Relaxed point defects in Y3Si6N11 (P4bm)

Each is one defect in a periodic cell, named by the atoms that it adds and removes. Nearby atoms may have rearranged, and its site needn't be the most stable one. Unless it was free, the lattice is the bulk crystal's, which may come from another functional.

One N vacancy (N43Si24Y12, atomic moments summing to 0.5 μB), loosely relaxed in r2SCAN:
79
Lattice="0 0 9.7006 9.8995 0 0 0 9.8995 0" pbc="T T T"
Y 3.147 1.79 0.048
Y 8.105 3.126 0.047
Y 1.791 6.759 0.049
Y 6.78 8.094 0.059
Y 0.029 9.861 0.065
Si 3.786 8.706 0.331
Si 6.14 1.169 0.353
Si 1.183 3.749 0.35
Si 8.737 6.109 0.359
N 9.851 4.869 0.498
N 4.98 9.869 0.507
N 2.225 9.123 0.943
N 7.699 0.763 0.994
N 0.825 2.182 0.995
N 5.748 2.736 0.984
N 2.74 4.165 0.988
N 7.152 5.804 0.99
N 4.12 7.137 0.982
N 9.279 7.622 1.002
Si 1.868 9.133 2.629
Si 7.893 0.803 2.708
Si 0.791 2.053 2.712
Si 5.754 2.9 2.699
Si 2.895 4.137 2.706
Si 6.997 5.811 2.705
Si 4.087 7.007 2.7
Si 9.325 7.898 2.727
N 9.111 1.867 3.306
N 4.175 3.139 3.295
N 6.716 4.219 3.286
N 3.143 5.703 3.319
N 5.692 6.813 3.287
N 8.235 9.142 3.328
N 1.768 0.773 3.36
N 6.494 1.525 3.494
N 1.526 3.42 3.506
N 8.386 6.525 3.5
N 3.209 8.315 3.487
Y 4.954 4.968 4.841
Y 9.884 0.065 4.927
Y 3.148 1.816 4.919
Y 8.057 3.181 4.909
Y 6.797 8.117 4.877
Y 1.846 6.662 5.035
Si 3.705 8.719 5.13
N 4.901 -0.001 5.214
Si 6.112 1.171 5.163
Si 1.161 3.758 5.179
Si 8.73 6.148 5.165
N 9.886 4.942 5.317
N 7.652 0.751 5.845
N 0.778 2.216 5.85
N 5.718 2.723 5.834
N 2.706 4.21 5.836
N 7.173 5.747 5.831
N 4.144 7.176 5.819
N 9.15 7.688 5.839
N 2.17 9.102 5.834
Si 4.169 7.025 7.54
Si 7.832 0.774 7.566
Si 0.787 2.058 7.568
Si 5.738 2.882 7.555
Si 2.883 4.165 7.556
Si 7.023 5.745 7.554
Si 9.127 7.83 7.562
Si 2.061 9.106 7.555
N 1.801 0.784 8.137
N 9.108 1.788 8.139
N 4.161 3.157 8.134
N 6.743 4.165 8.136
N 3.164 5.742 8.129
N 5.741 6.751 8.136
N 0.803 8.088 8.139
N 8.117 9.101 8.152
N 3.462 8.407 8.333
N 6.45 1.495 8.355
N 1.509 3.44 8.356
N 8.408 6.451 8.363
Y 4.947 4.959 9.694

One N vacancy (N43Si24Y12, charge +3), relaxed in HSE06:
79
Lattice="0 0 9.7006 9.8995 0 0 0 9.8995 0" pbc="T T T"
Y 8.11 3.115 0.023
Y 1.844 6.695 0.024
Si 6.147 1.166 0.346
Si 8.731 6.105 0.321
Si 3.819 8.696 0.296
Si 1.187 3.763 0.353
N 9.894 4.932 0.478
N 5.003 9.85 0.499
N 2.282 9.229 0.943
N 7.716 0.784 0.992
N 0.809 2.198 0.994
N 5.723 2.725 0.972
N 2.734 4.215 0.987
N 7.158 5.804 0.983
N 4.083 7.125 0.985
N 9.198 7.682 1.009
Si 8.71 7.808 2.585
Si 2.437 9.426 2.577
Si 7.861 0.847 2.703
Si 0.75 2.08 2.703
Si 5.711 2.869 2.688
Si 2.869 4.175 2.715
Si 6.948 5.725 2.687
Si 4.099 6.975 2.707
N 9.1 1.845 3.334
N 4.138 3.142 3.291
N 6.689 4.167 3.286
N 5.704 6.769 3.289
N 1.664 0.727 3.364
N 3.092 5.743 3.386
N 8.226 9.171 3.354
N 6.452 1.498 3.485
N 1.514 3.406 3.499
N 8.364 6.447 3.494
N 3.365 8.385 3.479
Y 4.964 4.933 4.832
Y 8.026 3.179 4.908
Y 9.86 0.109 4.99
Y 3.191 1.883 4.979
Y 6.674 8.052 5.001
Si 6.111 1.168 5.169
Si 1.138 3.728 5.161
Si 8.745 6.144 5.189
Si 3.72 8.726 5.187
N 4.905 0.003 5.285
N 0.002 4.944 5.33
Y 1.929 6.505 5.388
N 7.665 0.79 5.832
N 0.793 2.194 5.849
N 5.689 2.721 5.821
N 2.693 4.184 5.827
N 7.183 5.762 5.828
N 4.235 7.189 5.814
N 9.215 7.681 5.805
N 2.162 9.022 5.846
Si 5.752 2.884 7.545
Si 2.878 4.158 7.548
Si 7.037 5.718 7.548
Si 4.191 7.023 7.534
Si 9.151 7.833 7.542
Si 7.829 0.79 7.55
Si 0.801 2.059 7.568
Si 2.07 9.099 7.566
N 3.088 5.781 8.023
N 1.816 0.784 8.123
N 9.126 1.766 8.141
N 4.182 3.206 8.125
N 6.783 4.143 8.123
N 5.737 6.697 8.133
N 8.124 9.102 8.097
N 0.807 8.094 8.178
N 8.4 6.473 8.347
N 3.478 8.395 8.326
N 6.454 1.497 8.35
N 1.527 3.429 8.365
Y 6.75 8.094 9.628
Y 0.018 0.027 9.677
Y 3.173 1.836 9.688
Y 4.968 4.935 9.683

One N vacancy (N43Si24Y12, charge +2, atomic moments summing to 0.4 μB), relaxed in HSE06:
79
Lattice="0 0 9.7006 9.8995 0 0 0 9.8995 0" pbc="T T T"
Y 8.094 3.129 0.022
Y 1.817 6.726 0.03
Y 6.77 8.091 0.001
Si 6.137 1.171 0.344
Si 1.183 3.761 0.347
Si 8.732 6.116 0.336
Si 3.799 8.701 0.313
N 9.888 4.924 0.482
N 4.974 9.87 0.5
N 7.701 0.78 0.986
N 0.813 2.194 0.991
N 5.731 2.733 0.974
N 2.736 4.187 0.986
N 7.161 5.786 0.983
N 4.102 7.135 0.988
N 9.198 7.673 1.006
N 2.235 9.157 0.963
Si 2.254 9.281 2.624
Si 7.861 0.828 2.699
Si 0.757 2.075 2.701
Si 5.73 2.885 2.69
Si 2.882 4.152 2.707
Si 6.98 5.758 2.69
Si 4.112 6.975 2.702
Si 9.033 7.837 2.683
N 9.098 1.85 3.314
N 4.155 3.14 3.292
N 6.703 4.188 3.287
N 3.114 5.723 3.348
N 5.707 6.774 3.289
N 8.215 9.16 3.329
N 1.682 0.736 3.354
N 6.465 1.512 3.488
N 1.525 3.401 3.505
N 8.373 6.479 3.503
N 3.332 8.343 3.506
Y 4.968 4.943 4.837
Y 9.861 0.077 4.949
Y 3.175 1.864 4.947
Y 8.038 3.172 4.896
Y 6.738 8.076 4.925
Si 6.114 1.172 5.167
Si 1.15 3.741 5.173
Si 8.738 6.142 5.188
Y 1.911 6.572 5.19
Si 3.731 8.72 5.195
N 4.908 0.003 5.264
N 0.004 4.949 5.32
N 7.664 0.781 5.833
N 0.797 2.198 5.846
N 5.699 2.724 5.822
N 2.7 4.205 5.827
N 7.175 5.764 5.831
N 4.196 7.173 5.829
N 9.18 7.688 5.816
N 2.168 9.045 5.841
Si 5.745 2.888 7.545
Si 2.876 4.168 7.549
Si 9.131 7.836 7.549
Si 7.827 0.788 7.553
Si 0.797 2.057 7.565
Si 7.025 5.737 7.553
Si 4.176 7.018 7.55
Si 2.061 9.101 7.562
N 1.809 0.782 8.133
N 9.12 1.772 8.14
N 4.171 3.192 8.123
N 6.764 4.156 8.123
N 3.116 5.764 8.086
N 5.734 6.722 8.149
N 8.111 9.106 8.121
N 0.792 8.105 8.167
N 6.451 1.504 8.349
N 3.457 8.394 8.338
N 1.52 3.431 8.358
N 8.398 6.47 8.354
Y 0.005 0.014 9.677
Y 3.165 1.837 9.699
Y 4.957 4.947 9.68

One N vacancy (N43Si24Y12, charge +1), loosely relaxed in HSE06:
79
Lattice="0 0 9.7006 9.8995 0 0 0 9.8995 0" pbc="T T T"
Y 3.153 1.839 0.024
Y 8.089 3.127 0.03
Y 1.801 6.756 0.033
Y 6.77 8.089 0.035
Si 6.122 1.178 0.35
Si 1.179 3.762 0.347
Si 8.736 6.135 0.345
Si 3.753 8.716 0.361
N 4.915 0.018 0.509
N 9.886 4.928 0.486
N 7.682 0.764 0.985
N 0.801 2.195 0.985
N 5.758 2.753 0.977
N 2.74 4.16 0.987
N 7.166 5.795 0.99
N 4.145 7.154 0.998
N 9.203 7.681 0.995
N 2.16 9.048 1.002
Si 7.87 0.824 2.699
Si 0.763 2.049 2.697
Si 5.754 2.903 2.692
Si 2.9 4.13 2.702
Si 7.012 5.796 2.703
Si 4.125 6.989 2.711
Si 9.231 7.885 2.707
Si 1.942 9.049 2.7
N 1.663 0.697 3.323
N 9.087 1.884 3.295
N 4.175 3.128 3.287
N 6.716 4.216 3.291
N 3.145 5.702 3.318
N 5.725 6.803 3.299
N 8.252 9.167 3.313
N 6.48 1.526 3.49
N 1.548 3.375 3.507
N 8.42 6.521 3.49
N 3.272 8.297 3.526
Y 4.966 4.952 4.834
Y 9.869 0.076 4.927
Y 3.124 1.804 4.862
Y 8.047 3.178 4.891
Y 6.799 8.116 4.876
Y 1.912 6.625 5.069
Si 6.112 1.181 5.165
Si 1.171 3.746 5.175
Si 8.746 6.146 5.171
Si 3.735 8.711 5.175
N 4.923 9.891 5.234
N 0.012 4.947 5.295
N 7.658 0.769 5.834
N 0.799 2.203 5.849
N 5.72 2.732 5.83
N 2.712 4.213 5.831
N 7.187 5.762 5.827
N 4.155 7.165 5.849
N 9.172 7.693 5.817
N 2.188 9.094 5.842
Si 5.741 2.891 7.55
Si 7.026 5.747 7.549
Si 9.125 7.837 7.546
Si 7.824 0.786 7.555
Si 0.796 2.06 7.569
Si 2.883 4.17 7.552
Si 4.169 7.021 7.569
Si 2.067 9.11 7.564
N 9.112 1.781 8.134
N 4.167 3.177 8.133
N 6.754 4.167 8.128
N 3.148 5.747 8.131
N 5.743 6.742 8.147
N 0.792 8.106 8.14
N 8.11 9.107 8.129
N 1.798 0.783 8.155
N 6.447 1.504 8.352
N 1.513 3.441 8.354
N 8.403 6.466 8.352
N 3.446 8.397 8.363
Y 4.958 4.959 9.685
Y 0.006 9.894 9.68

One N vacancy (N43Si24Y12, atomic moments summing to 0.5 μB), loosely relaxed in HSE06:
79
Lattice="0 0 9.7006 9.8995 0 0 0 9.8995 0" pbc="T T T"
Y 3.135 1.799 0.032
Y 8.099 3.114 0.031
Y 1.801 6.769 0.032
Y 6.793 8.086 0.042
Y 0.026 9.87 0.054
Si 3.78 8.705 0.333
Si 6.139 1.167 0.355
Si 1.183 3.749 0.352
Si 8.74 6.118 0.362
N 9.853 4.875 0.484
N 4.975 9.867 0.495
N 7.697 0.768 0.999
N 0.829 2.184 1.001
N 5.753 2.734 0.988
N 2.74 4.161 0.991
N 7.156 5.81 0.997
N 4.116 7.139 0.988
N 9.278 7.628 1.01
N 2.223 9.122 0.951
Si 1.862 9.134 2.634
Si 7.9 0.806 2.711
Si 0.789 2.044 2.717
Si 5.757 2.902 2.703
Si 2.896 4.131 2.708
Si 6.996 5.815 2.711
Si 4.083 7.004 2.705
Si 9.327 7.905 2.735
N 9.109 1.874 3.311
N 4.178 3.138 3.296
N 6.71 4.224 3.292
N 3.14 5.699 3.318
N 5.688 6.809 3.291
N 8.235 9.143 3.332
N 1.772 0.771 3.367
N 6.505 1.532 3.498
N 1.533 3.406 3.51
N 8.378 6.54 3.504
N 3.193 8.303 3.494
Y 4.948 4.966 4.835
Y 9.876 0.078 4.904
Y 3.146 1.826 4.903
Y 8.046 3.173 4.891
Y 6.804 8.112 4.858
Y 1.859 6.651 5.019
Si 3.706 8.717 5.133
N 4.902 -0.001 5.206
Si 6.114 1.172 5.166
Si 1.164 3.755 5.182
Si 8.729 6.147 5.166
N 9.888 4.94 5.303
N 7.653 0.756 5.849
N 5.725 2.724 5.838
N 2.709 4.199 5.841
N 7.173 5.752 5.834
N 4.135 7.173 5.823
N 9.149 7.688 5.838
N 2.167 9.09 5.833
N 0.786 2.212 5.854
Si 4.165 7.018 7.543
Si 7.835 0.779 7.57
Si 0.792 2.054 7.572
Si 5.743 2.887 7.558
Si 2.888 4.161 7.559
Si 7.02 5.747 7.555
Si 9.122 7.834 7.56
Si 2.06 9.103 7.555
N 1.804 0.78 8.138
N 9.112 1.789 8.14
N 4.166 3.157 8.14
N 6.745 4.169 8.142
N 3.164 5.737 8.137
N 5.738 6.749 8.14
N 0.799 8.09 8.138
N 8.116 9.104 8.152
N 3.452 8.394 8.338
N 6.457 1.505 8.361
N 1.52 3.431 8.361
N 8.399 6.462 8.368
Y 4.95 4.958 9.687

One N vacancy (N43Si24Y12, charge -1), relaxed in HSE06:
79
Lattice="0 0 9.7006 9.8995 0 0 0 9.8995 0" pbc="T T T"
Y 3.116 1.76 0.04
Y 8.111 3.112 0.034
Y 1.798 6.778 0.042
Y 6.807 8.088 0.063
Y 0.044 9.848 0.106
Si 1.188 3.743 0.345
Si 3.806 8.711 0.298
Si 6.159 1.162 0.356
Si 8.748 6.11 0.394
N 9.844 4.849 0.477
N 5.029 9.836 0.474
N 2.286 9.22 0.897
N 7.715 0.763 1.003
N 0.827 2.187 0.999
N 5.757 2.719 0.999
N 2.743 4.154 0.988
N 7.153 5.814 1.011
N 4.085 7.142 0.973
N 9.341 7.592 1.052
Si 1.837 9.264 2.571
Si 7.921 0.776 2.715
Si 0.822 2.065 2.721
Si 5.755 2.894 2.713
Si 2.889 4.142 2.707
Si 6.965 5.81 2.723
Si 4.046 7.025 2.692
Si 9.41 7.845 2.812
N 1.929 0.889 3.347
N 9.138 1.846 3.312
N 4.181 3.165 3.306
N 6.703 4.214 3.299
N 3.122 5.711 3.304
N 5.647 6.807 3.278
N 8.23 9.106 3.332
N 6.52 1.524 3.505
N 1.503 3.469 3.501
N 8.304 6.516 3.543
N 3.155 8.329 3.46
Y 0.019 0.027 4.818
Y 4.931 4.984 4.829
Y 6.806 8.101 4.839
Y 3.173 1.85 4.943
Y 8.059 3.154 4.89
Y 1.776 6.704 4.932
Si 3.684 8.716 5.103
N 4.887 -0.001 5.202
Si 6.118 1.155 5.171
Si 1.156 3.765 5.185
Si 8.696 6.131 5.184
N 9.862 4.931 5.329
N 0.778 2.214 5.841
N 5.731 2.711 5.845
N 2.708 4.19 5.843
N 4.12 7.174 5.802
N 2.149 9.084 5.82
N 7.658 0.74 5.851
N 7.145 5.735 5.863
N 9.109 7.669 5.867
Si 4.155 7.016 7.522
Si 2.045 9.096 7.542
Si 7.851 0.774 7.57
Si 0.789 2.046 7.555
Si 5.747 2.883 7.565
Si 2.889 4.153 7.559
Si 7.008 5.752 7.579
Si 9.113 7.833 7.578
N 1.804 0.777 8.117
N 9.113 1.798 8.139
N 4.167 3.144 8.142
N 3.171 5.727 8.138
N 5.723 6.757 8.148
N 0.796 8.079 8.148
N 6.732 4.172 8.166
N 8.123 9.108 8.182
N 3.45 8.394 8.312
N 6.476 1.509 8.365
N 1.522 3.418 8.357
N 8.385 6.471 8.402
Y 4.937 4.956 9.691

One N vacancy (N43Si24Y12, charge -2, atomic moments summing to 0.5 μB), relaxed in HSE06:
79
Lattice="0 0 9.7006 9.8995 0 0 0 9.8995 0" pbc="T T T"
Y 8.107 3.118 0.044
Y 3.091 1.741 0.058
Y 1.777 6.797 0.094
Y 6.821 8.083 0.076
Y 0.037 9.846 0.097
Si 3.818 8.718 0.286
Si 6.167 1.161 0.357
Si 1.186 3.75 0.352
Si 8.733 6.111 0.382
N 9.851 4.868 0.477
N 5.077 9.804 0.47
N 2.332 9.311 0.876
N 7.728 0.79 1.004
N 0.806 2.198 1.005
N 5.761 2.715 1.004
N 2.742 4.137 0.997
N 7.152 5.775 1.008
N 4.071 7.148 0.969
N 9.244 7.632 0.998
Si 1.787 9.206 2.534
Si 7.927 0.793 2.716
Si 0.8 2.068 2.727
Si 5.746 2.885 2.719
Si 2.909 4.115 2.713
Si 6.979 5.817 2.727
Si 4.061 7.021 2.684
Si 9.512 7.916 2.745
N 9.114 1.891 3.312
N 4.162 3.085 3.301
N 6.667 4.224 3.309
N 3.224 5.662 3.31
N 5.676 6.852 3.253
N 8.269 9.132 3.322
N 1.83 0.833 3.35
N 6.519 1.522 3.508
N 1.514 3.458 3.51
N 8.327 6.528 3.54
N 3.149 8.318 3.451
Y 1.644 6.815 4.687
Y 4.901 4.985 4.843
Y 6.831 8.121 4.803
Y 9.895 0.041 4.869
Y 3.121 1.793 4.937
Y 8.048 3.163 4.902
Si 3.684 8.693 5.11
Si 6.102 1.156 5.171
Si 1.167 3.777 5.196
Si 8.682 6.127 5.182
N 4.883 9.891 5.188
N 9.848 4.922 5.316
N 0.753 2.227 5.845
N 4.129 7.166 5.803
N 2.164 9.117 5.822
N 7.641 0.739 5.854
N 5.727 2.707 5.855
N 2.731 4.116 5.86
N 7.137 5.729 5.86
N 9.112 7.665 5.865
Si 4.142 7.003 7.52
Si 2.046 9.095 7.54
Si 7.84 0.772 7.57
Si 0.782 2.052 7.556
Si 5.739 2.88 7.572
Si 2.894 4.139 7.571
Si 6.996 5.751 7.575
Si 9.112 7.83 7.577
N 1.8 0.784 8.106
N 9.105 1.798 8.137
N 4.168 3.132 8.169
N 6.728 4.169 8.163
N 3.174 5.712 8.157
N 5.714 6.749 8.156
N 0.786 8.101 8.16
N 8.108 9.104 8.168
N 3.45 8.393 8.306
N 6.474 1.511 8.369
N 1.516 3.416 8.367
N 8.379 6.46 8.387
Y 4.925 4.953 9.695

One N vacancy (N43Si24Y12, charge -3), loosely relaxed in HSE06:
79
Lattice="0 0 9.7006 9.8995 0 0 0 9.8995 0" pbc="T T T"
Y 4.925 4.955 0.006
Y 3.078 1.735 0.072
Y 8.109 3.129 0.056
Y 6.835 8.084 0.102
Y 0.033 9.856 0.088
Y 1.755 6.828 0.171
Si 3.827 8.729 0.284
Si 6.175 1.167 0.359
Si 1.191 3.763 0.351
Si 8.732 6.121 0.379
N 9.869 4.896 0.477
N 5.105 9.796 0.472
N 2.364 9.368 0.871
N 7.739 0.814 1.002
N 0.79 2.217 1.005
N 5.769 2.718 1.012
N 2.747 4.128 1.003
N 7.169 5.739 1.02
N 4.079 7.161 0.97
N 9.173 7.673 0.957
Si 1.779 9.16 2.525
Si 7.929 0.799 2.717
Si 0.795 2.072 2.728
Si 5.745 2.879 2.728
Si 2.925 4.102 2.718
Si 7.008 5.809 2.744
Si 4.081 7.022 2.682
Si 9.615 8.005 2.665
N 5.706 6.864 3.237
N 1.808 0.819 3.326
N 9.107 1.909 3.309
N 4.155 3.047 3.299
N 6.653 4.221 3.326
N 3.285 5.639 3.304
N 8.271 9.136 3.297
N 6.518 1.519 3.512
N 1.516 3.466 3.514
N 3.175 8.317 3.457
N 8.356 6.504 3.564
Y 1.533 6.848 4.463
Y 6.851 8.12 4.787
Y 0.001 0.013 4.863
Y 3.097 1.754 4.928
Y 8.053 3.156 4.915
Y 4.902 4.987 4.864
Si 3.687 8.666 5.128
Si 6.094 1.154 5.176
Si 1.178 3.782 5.208
Si 8.675 6.114 5.206
N 4.872 9.895 5.192
N 9.83 4.892 5.341
N 0.757 2.224 5.843
N 4.201 7.171 5.823
N 2.173 9.117 5.826
N 7.635 0.737 5.855
N 5.734 2.708 5.866
N 2.75 4.079 5.871
N 7.128 5.726 5.88
N 9.11 7.661 5.872
Si 4.153 7 7.535
Si 2.048 9.09 7.541
Si 7.839 0.773 7.568
Si 0.786 2.052 7.551
Si 5.741 2.881 7.58
Si 2.905 4.136 7.579
Si 6.991 5.753 7.59
Si 9.115 7.832 7.583
N 1.803 0.786 8.101
N 9.105 1.805 8.132
N 4.174 3.127 8.188
N 6.731 4.168 8.173
N 3.188 5.705 8.169
N 5.718 6.743 8.194
N 0.781 8.119 8.181
N 8.101 9.107 8.165
N 3.46 8.4 8.305
N 6.48 1.515 8.373
N 1.52 3.415 8.37
N 8.382 6.454 8.382

One interstitial H atom (HN44Si24Y12, charge +1), loosely relaxed in r2SCAN:
81
Lattice="0 0 9.7006 9.8995 0 0 0 9.8995 0" pbc="T T T"
Y 3.088 1.854 0.003
Y 8.126 3.176 0.08
Y 1.766 6.717 0.075
Si 6.17 1.22 0.315
Si 1.172 3.77 0.328
Si 8.72 6.119 0.326
Si 3.717 8.667 0.318
N 9.894 4.943 0.488
N 4.949 9.887 0.698
N 7.691 0.787 0.965
N 0.767 2.213 0.965
N 5.722 2.737 0.964
N 2.727 4.171 0.967
N 7.162 5.72 0.964
N 4.156 7.146 0.965
N 9.119 7.676 0.964
N 2.197 9.11 0.965
H 4.949 9.886 1.745
Si 7.84 0.789 2.691
Si 0.78 2.059 2.689
Si 5.734 2.89 2.69
Si 2.879 4.16 2.691
Si 7.005 5.73 2.688
Si 4.148 7 2.691
Si 9.107 7.83 2.688
Si 2.049 9.101 2.691
N 1.784 0.779 3.27
N 9.103 1.798 3.281
N 4.159 3.155 3.272
N 6.747 4.152 3.278
N 3.139 5.736 3.282
N 5.727 6.735 3.269
N 0.784 8.091 3.28
N 8.103 9.11 3.268
N 6.423 1.475 3.452
N 1.5 3.437 3.479
N 8.384 6.452 3.477
N 3.463 8.415 3.455
Y 4.941 4.947 4.833
Y 9.894 9.895 4.835
Y 3.132 1.805 4.896
Y 8.096 3.146 4.924
Y 1.795 6.745 4.925
Y 6.75 8.086 4.895
Si 6.12 1.171 5.159
Si 1.171 3.768 5.165
Si 8.717 6.12 5.163
Si 3.769 8.721 5.161
N 9.894 4.944 5.322
N 4.947 9.894 5.315
N 7.674 0.774 5.815
N 0.761 2.216 5.818
N 5.72 2.725 5.813
N 2.723 4.177 5.818
N 7.165 5.71 5.815
N 4.168 7.166 5.813
N 9.122 7.674 5.815
N 2.215 9.122 5.814
Si 7.818 0.77 7.532
Si 0.752 2.071 7.533
Si 5.718 2.871 7.531
Si 2.867 4.188 7.533
Si 7.019 5.702 7.531
Si 4.167 7.02 7.53
Si 9.134 7.819 7.53
Si 2.069 9.119 7.531
N 1.758 0.788 8.122
N 9.07 1.807 8.13
N 4.15 3.183 8.121
N 6.756 4.121 8.128
N 3.133 5.768 8.129
N 5.735 6.705 8.122
N 0.815 8.084 8.127
N 8.13 9.101 8.122
N 6.365 1.418 8.316
N 1.495 3.443 8.337
N 8.392 6.446 8.336
N 3.52 8.471 8.318
Y 4.942 4.944 9.678
Y 6.797 8.04 9.698
Y 9.894 9.897 9.676

One interstitial H atom (HN88Si48Y24, charge -1), loosely relaxed in r2SCAN:
161
Lattice="0 9.8995 -9.7006 9.8995 0 -9.7006 -9.8995 0 -9.7006" pbc="T T T"
H 0.008 9.896 -27.104
N 0.798 8.054 -25.767
N -1.843 9.104 -25.767
Y 1.814 6.754 -24.185
Y -3.145 8.086 -24.186
Si -1.175 6.136 -23.934
Si 3.764 8.725 -23.935
N 0 4.95 -23.772
N -0.787 7.686 -23.26
N 2.215 9.113 -23.26
Si -2.883 5.736 -21.553
Si 4.164 7.016 -21.553
Si -0.791 7.838 -21.547
Si 2.063 9.109 -21.547
N 3.156 5.739 -20.967
N -4.162 6.743 -20.966
N 0.784 8.108 -20.953
N -1.792 9.117 -20.953
N 1.507 3.449 -20.756
N -1.508 6.458 -20.752
N -6.45 8.394 -20.756
N 3.442 8.391 -20.752
Y 0.001 0 -19.363
Y -1.794 3.126 -19.341
Y 1.812 6.757 -19.341
Y -3.142 8.089 -19.341
Y 6.775 8.106 -19.342
Si 1.186 3.782 -19.062
Si -1.179 6.132 -19.063
Si -6.117 8.714 -19.063
Si 3.769 8.721 -19.063
N 0.01 4.966 -18.915
N -4.932 9.889 -18.917
N 0.79 2.235 -18.425
N 2.746 4.181 -18.42
N -2.737 5.738 -18.415
N -5.719 7.154 -18.42
N 4.161 7.162 -18.415
N -0.788 7.692 -18.415
N -7.664 9.111 -18.426
N 2.208 9.111 -18.415
Si -2.009 0.781 -16.712
Si 0.78 2.008 -16.712
Si -4.154 2.88 -16.697
Si 2.879 4.156 -16.697
Si -2.895 5.747 -16.697
Si 7.021 5.745 -16.697
Si -5.745 7.021 -16.697
Si 4.153 7.004 -16.697
Si -0.793 7.841 -16.696
Si 9.121 7.893 -16.713
Si -7.893 9.121 -16.713
Si 2.06 9.107 -16.696
N 1.845 0.797 -16.065
N -0.796 1.844 -16.067
N -5.734 3.141 -16.107
N 4.176 3.175 -16.107
N -3.172 4.175 -16.107
N 6.762 4.165 -16.107
N -6.726 5.725 -16.106
N 3.138 5.736 -16.107
N 5.724 6.725 -16.106
N -4.165 6.76 -16.107
N 0.782 8.106 -16.105
N -1.793 9.119 -16.105
N -3.421 1.51 -15.913
N 1.509 3.422 -15.913
N -1.51 6.459 -15.907
N 8.391 6.479 -15.913
N -6.478 8.391 -15.913
N 3.442 8.39 -15.907
Y 0.001 0 -14.56
Y -4.949 4.95 -14.558
Y 4.95 4.95 -14.558
Y -6.752 1.807 -14.48
Y 3.147 1.814 -14.485
Y -1.812 3.146 -14.485
Y 8.094 3.148 -14.479
Y 1.806 6.753 -14.479
Y -3.147 8.093 -14.48
Si -3.764 1.176 -14.233
Si 6.129 1.18 -14.22
Si -8.72 3.772 -14.219
Si 1.176 3.765 -14.233
Si -1.179 6.129 -14.219
Si 3.772 8.721 -14.219
N -4.949 0.001 -14.073
N 4.95 0.001 -14.073
N 0 4.951 -14.071
N -2.214 0.788 -13.559
N 0.786 2.215 -13.559
N -4.178 2.729 -13.57
N 5.737 2.739 -13.568
N -7.162 4.165 -13.567
N 2.728 4.18 -13.569
N -2.737 5.736 -13.567
N 7.172 5.721 -13.569
N -5.719 7.173 -13.57
N 4.164 7.162 -13.567
N -0.782 7.685 -13.57
N 2.216 9.117 -13.57
Si -4.163 2.885 -11.852
Si 2.884 4.165 -11.852
Si -2.062 0.792 -11.846
Si 7.837 0.79 -11.849
Si -9.111 2.064 -11.849
Si 0.791 2.063 -11.846
Si 5.741 2.89 -11.849
Si -7.011 4.16 -11.849
Si -2.888 5.74 -11.849
Si 4.16 7.011 -11.849
Si -0.788 7.837 -11.849
Si 2.064 9.111 -11.849
N -8.091 0.794 -11.276
N 1.792 0.783 -11.252
N -0.783 1.793 -11.252
N 9.106 1.81 -11.276
N -5.734 3.159 -11.254
N 4.163 3.158 -11.267
N -3.155 4.162 -11.266
N 6.744 4.165 -11.254
N 3.157 5.736 -11.254
N -4.165 6.742 -11.253
N 0.794 8.091 -11.276
N -1.808 9.107 -11.276
N -3.441 1.51 -11.051
N 6.452 1.507 -11.056
N 1.509 3.442 -11.051
N -1.506 6.452 -11.056
Y 0.001 0.001 -9.7
Y -4.949 4.95 -9.702
Y 4.95 4.951 -9.702
Y -6.774 1.795 -9.642
Y 3.143 1.812 -9.641
Y -1.811 3.144 -9.64
Y 1.794 6.774 -9.641
Si -3.767 1.18 -9.363
Si 6.118 1.186 -9.362
Si 1.18 3.769 -9.363
Si -1.185 6.118 -9.362
N 4.935 0.01 -9.216
N -0.01 4.934 -9.214
N -2.207 0.79 -8.714
N 7.665 0.79 -8.724
N 0.789 2.208 -8.714
N -4.161 2.738 -8.715
N 5.719 2.746 -8.72
N 2.738 4.162 -8.715
N -2.745 5.72 -8.72
N -0.789 7.665 -8.725
Si -2.059 0.794 -6.995
Si 0.793 2.06 -6.995
Si -4.152 2.896 -6.997
Si 2.896 4.154 -6.997
N 1.794 0.782 -6.404
N -0.781 1.795 -6.404
N -3.441 1.511 -6.206
N 1.511 3.442 -6.206
Y 0 0 -4.848
N -2.215 0.783 -3.869
N 0.782 2.216 -3.869
